Relaxed structures: P42/mnm IrO2(100) on P42/nmc ZrO2(100)

4 cells of IrO2(100) on 3 of ZrO2(100), with [001] along [011]; the film is strained by +0.8% and −1.5% in the plane and +0.7% along its normal. The learned potential PET-MAD placed the film on the substrate, for up to three pairs of terminations. DFT then relaxed up to 6 Å on each side of the interface, with the rest of the substrate held and the rest of the film rigid, and the same atoms of each slab alone.

The strained slab of P42/mnm IrO2(100) alone (24 Ir and 48 O atoms), relaxed in r2SCAN+rVV10:
72
Lattice="3.5958 5.2012 0 -7.1917 5.2012 0 0 0 26.88" pbc="T T F"
O -1.061 3.631 6.896
O -4.657 6.231 6.896
O 0.737 6.231 6.896
O -2.859 8.832 6.896
Ir -2.525 2.728 7.807
Ir -6.121 5.329 7.807
Ir -0.727 5.329 7.807
Ir -4.323 7.929 7.807
O 1.189 1.968 8.609
O -2.406 4.568 8.609
O 2.987 4.568 8.609
O -0.608 7.169 8.609
O -1.533 1.972 9.277
O -5.129 4.573 9.277
O 0.265 4.573 9.277
O -3.331 7.174 9.277
Ir 0.138 2.733 10.053
Ir -3.458 5.333 10.053
Ir 1.936 5.333 10.053
Ir -1.66 7.934 10.053
O -0.038 0.925 10.889
O -3.634 3.525 10.889
O 1.76 3.525 10.889
O -1.836 6.126 10.889
O -0.945 3.528 11.49
O -4.541 6.128 11.49
O 0.853 6.128 11.49
O -2.743 8.729 11.49
Ir -2.563 2.733 12.319
Ir -6.159 5.334 12.319
Ir -0.765 5.334 12.319
Ir -4.361 7.934 12.319
O 1.207 1.942 13.142
O -2.389 4.542 13.142
O 3.005 4.542 13.142
O -0.591 7.143 13.142
O -1.489 1.938 13.746
O -5.085 4.539 13.746
O 0.309 4.539 13.746
O -3.287 7.139 13.746
Ir 0.135 2.724 14.571
Ir -3.461 5.325 14.571
Ir 1.932 5.325 14.571
Ir -1.663 7.926 14.571
O -0.046 0.92 15.417
O -3.641 3.521 15.417
O 1.752 3.521 15.417
O -1.843 6.121 15.417
O -0.945 3.521 15.993
O -4.541 6.122 15.993
O 0.853 6.122 15.993
O -2.743 8.723 15.993
Ir -2.566 2.73 16.842
Ir -6.162 5.33 16.842
Ir -0.768 5.33 16.842
Ir -4.364 7.931 16.842
O 1.197 1.945 17.672
O -2.398 4.546 17.672
O 2.995 4.546 17.672
O -0.6 7.146 17.672
O -1.494 1.949 18.258
O -5.09 4.55 18.258
O 0.304 4.55 18.258
O -3.292 7.15 18.258
Ir 0.167 2.714 19.092
Ir -3.429 5.314 19.092
Ir 1.965 5.314 19.092
Ir -1.631 7.915 19.092
O -0.281 1.092 20.082
O -3.876 3.693 20.082
O 1.517 3.693 20.082
O -2.079 6.293 20.082
